Relaxed structures from a DFT study of a C dangling bond (backed by three Si) near the interface of SiO2 on the polar faces of 4H-SiC

They can include metastable forms and reference structures, such as a clean host or a free molecule. Learned potentials proposed many of the starting structures, and made any amorphous part.

A reaction's end (C91ClH7O63Si120), relaxed in HSE06:
282
Lattice="11.0972 0 0 -0.4268 11.089 0 -0.8096 0.6209 25.9901" pbc="T T T"
C 4.058 4.667 0.504
C 3.157 7.657 0.601
C 4.943 1.658 0.668
C 0.967 5.333 0.739
C 6.166 6.899 0.712
C 8.287 9.082 0.707
C 10.852 0.158 0.778
C 7.959 1.087 0.751
C 1.884 2.417 0.777
C 9.998 3.102 0.816
C 7.032 3.928 0.801
C 9.184 6.096 0.815
C 5.301 9.85 0.8
C 2.309 10.595 0.757
C 0.181 8.325 0.958
Si 3.63 2.928 1.24
Si 2.75 5.884 1.17
Si 5.735 5.166 1.3
Si 4.873 8.115 1.33
Si 7.031 10.367 1.287
Si 1.458 0.698 1.396
Si 6.595 2.212 1.377
Si 0.601 3.611 1.405
Si 8.729 4.358 1.431
Si 7.863 7.362 1.351
Si 1.928 8.861 1.381
Si 9.963 9.569 1.43
Si 4.031 11.074 1.374
Si 9.628 1.407 1.514
Si -0.236 6.585 1.489
C 2.748 5.871 3.128
C 3.62 2.925 3.17
C 5.724 5.141 3.203
C 7.878 7.349 3.238
C 4.874 8.097 3.22
C 7.032 10.341 3.205
C 1.468 0.694 3.274
C 9.598 1.417 3.349
C 6.592 2.179 3.257
C 0.615 3.633 3.281
C 8.729 4.383 3.295
C -0.23 6.587 3.327
C 1.913 8.833 3.259
C 9.995 9.557 3.296
C 4.03 11.061 3.253
Si 2.34 4.151 3.828
Si 4.445 6.367 3.829
Si 6.589 8.597 3.839
Si 6.166 0.455 3.873
Si 3.184 1.205 3.868
Si 0.209 1.919 3.935
Si 8.294 2.658 3.91
Si 5.306 3.415 3.854
Si 10.44 4.86 3.921
Si 7.433 5.624 3.866
Si 1.498 7.094 3.865
Si 9.576 7.831 3.908
Si 3.613 9.333 3.883
Si 0.621 10.055 3.899
Si 8.718 10.783 3.922
C 2.342 4.144 5.74
C 4.451 6.363 5.733
C 6.588 8.585 5.74
C 6.167 0.436 5.763
C 3.183 1.192 5.768
C 0.199 1.914 5.807
C 8.294 2.65 5.786
C 5.311 3.401 5.752
C 10.441 4.864 5.791
C 7.439 5.617 5.755
C 1.493 7.091 5.757
C 9.582 7.827 5.785
C 3.609 9.323 5.772
C 0.622 10.049 5.788
C 8.72 10.776 5.796
Si 1.482 0.687 6.414
Si 9.576 1.414 6.399
Si 6.582 2.155 6.387
Si 3.611 2.912 6.394
Si 0.64 3.645 6.392
Si 8.723 4.379 6.385
Si 5.726 5.131 6.367
Si 2.762 5.861 6.39
Si -0.217 6.596 6.382
Si 7.861 7.347 6.371
Si 4.885 8.084 6.378
Si 1.908 8.815 6.399
Si 10.009 9.551 6.41
Si 7.011 10.296 6.405
Si 4.036 11.045 6.4
C 5.724 5.125 8.249
C 7.86 7.346 8.244
C 1.479 0.683 8.3
C 9.576 1.404 8.267
C 6.579 2.139 8.267
C 3.613 2.899 8.291
C 0.645 3.64 8.266
C 8.728 4.37 8.259
C 2.759 5.854 8.285
C -0.212 6.595 8.254
C 4.886 8.076 8.271
C 1.907 8.809 8.286
C 10.011 9.549 8.29
C 7.012 10.293 8.294
C 4.034 11.034 8.293
Si 6.989 3.869 8.842
Si 9.161 6.127 8.831
Si 7.872 0.93 8.923
Si 4.881 1.664 8.947
Si 1.91 2.413 8.932
Si 10.04 3.118 8.857
Si 4.033 4.62 8.924
Si 1.053 5.358 8.917
Si 6.163 6.843 8.895
Si 3.188 7.577 8.921
Si 0.197 8.313 8.908
Si 8.295 9.058 8.909
Si 5.307 9.795 8.928
Si 2.331 10.534 8.922
Si -0.665 11.279 8.916
C 10.052 3.098 10.714
C 6.981 3.853 10.69
C 9.162 6.125 10.676
C 7.877 0.928 10.83
C 1.907 2.415 10.834
C 4.037 4.614 10.827
C 1.052 5.348 10.822
C 6.165 6.835 10.788
C 3.193 7.573 10.823
C 0.193 8.301 10.794
C 8.295 9.05 10.799
C 5.308 9.789 10.829
C 2.326 10.529 10.806
C -0.67 11.28 10.804
C 4.878 1.656 10.872
Si 8.731 4.359 11.096
Si 1.471 0.68 11.411
Si 5.77 5.097 11.393
Si -0.258 6.565 11.399
Si 7.881 7.303 11.389
Si 1.897 8.803 11.421
Si 10.012 9.547 11.398
Si 7.02 10.283 11.443
Si 9.585 1.429 11.461
Si 6.604 2.168 11.456
Si 3.6 2.905 11.504
Si 0.602 3.626 11.46
Si 2.764 5.848 11.457
Si 4.9 8.064 11.467
Si 4.02 11.002 11.483
C 8.737 4.335 12.818
C 1.475 0.676 13.264
C 5.817 5.079 13.271
C -0.285 6.528 13.296
C 7.901 7.265 13.28
C 1.878 8.793 13.292
C 10.015 9.555 13.265
C 7.021 10.274 13.327
C 9.58 1.448 13.438
C 6.619 2.173 13.387
C 0.561 3.623 13.408
C 2.783 5.857 13.359
C 4.919 8.051 13.405
C 4.017 10.976 13.402
C 3.581 2.919 13.462
Si 10.192 4.789 13.845
Si 7.637 5.434 13.794
Si 9.596 7.809 13.843
Si 8.354 2.878 13.878
Si 4.554 6.294 13.924
Si 1.419 7.069 13.895
Si 0.617 10.042 13.879
Si 8.728 10.766 13.939
Si 6.169 0.419 13.961
Si 3.159 1.144 13.962
Si 0.223 1.87 13.993
Si 5.347 3.411 13.961
Si 2.243 4.192 14.038
Si 6.664 8.52 13.958
Si 3.555 9.208 14.035
C 8.72 4.405 15.135
H 1.257 7.142 15.341
O 9.542 7.928 15.472
O 0.668 10.204 15.521
O 6.068 0.396 15.575
O 2.948 1.019 15.59
O 5.51 3.62 15.59
O 4.79 6.152 15.552
O 6.99 8.541 15.587
O 3.329 8.916 15.65
O 8.732 10.487 15.568
O 0.427 1.649 15.651
O 1.981 4.47 15.65
Si 8.484 8.975 16.13
Si 1.525 0.531 16.214
H 8.703 4.444 16.22
Si 5.175 4.901 16.519
Si 6.221 0.688 17.139
H 10.392 1.733 17.07
Si 2.385 5.111 17.09
O 2.426 6.724 17.084
Si 3.073 8.214 17.106
O 7.448 1.714 17.32
O 3.866 4.553 17.394
O 4.884 1.396 17.721
O 6.254 5.254 17.661
O 8.739 8.877 17.697
O 4.525 8.143 17.798
O 1.21 11.462 17.811
O 10.016 1.49 17.925
O 6.067 10.347 17.857
O 2.076 9.069 18.047
O 1.491 4.547 18.313
Si 8.605 2.081 18.383
O 8.69 3.701 18.52
Si 5.569 9.021 18.646
O 8.918 6.395 18.712
Si 8.379 7.91 18.936
Si 1.461 10.283 18.919
Si 4.528 2.159 19.106
O 6.77 8.025 19.062
O 2.957 2.515 19.184
Si 5.849 4.988 19.249
O 5.438 3.438 19.383
Si 8.667 4.992 19.498
Si 1.865 3.616 19.601
O 0.05 9.967 19.625
H 4.808 5.889 19.732
O 8.188 1.349 19.764
O 4.846 9.521 19.987
O 0.497 2.931 20.13
O 7.191 5.154 20.14
O 2.486 10.618 20.148
O 4.933 1.123 20.265
O 9.072 8.487 20.26
O 9.749 4.75 20.664
Si 4.031 10.729 20.658
O 2.471 4.488 20.849
Si -0.987 9.591 20.803
Si 8.672 1.048 21.27
Si -0.526 3.49 21.27
O 9.239 10.853 21.318
O 1.065 6.512 21.642
O 9.552 2.335 21.723
O -0.155 8.904 22.019
Si 1.676 5.087 22.131
O 7.329 0.841 22.175
O 4.471 10.657 22.213
O 0.429 4.075 22.456
Si 0.32 7.51 22.671
Si 5.587 11.503 23.044
O 10.076 6.729 23.2
O 2.546 5.322 23.47
O 5.224 1.592 23.782
O 1.466 7.757 23.795
O 8.806 4.497 24.095
O 4.291 3.746 24.322
O 5.018 6.108 24.287
O 6.741 8.298 24.319
O 4.033 8.394 24.326
O 2.253 10.14 24.294
O 6.063 10.65 24.32
O 8.571 10.649 24.287
O -0.011 11.491 24.298
O 2.675 1.635 24.392
O 9.756 2.167 24.366
Si 9.598 5.884 24.485
Si 3.697 5.188 24.604
Si 2.477 8.604 24.716
Si 4.136 2.232 24.766
Si 5.351 7.598 24.834
Si 7.304 9.771 24.839
Si 10.039 0.669 24.892
Si 1.475 11.397 24.895
Si 8.754 3.2 25.081
Cl -0.661 8.84 25.179
O -0.102 5.678 25.327
O 7.421 2.194 25.367
O 8.487 6.67 25.371
H 0.984 3.045 25.673
H 6.26 4.532 25.698
H 4.466 10.482 25.698
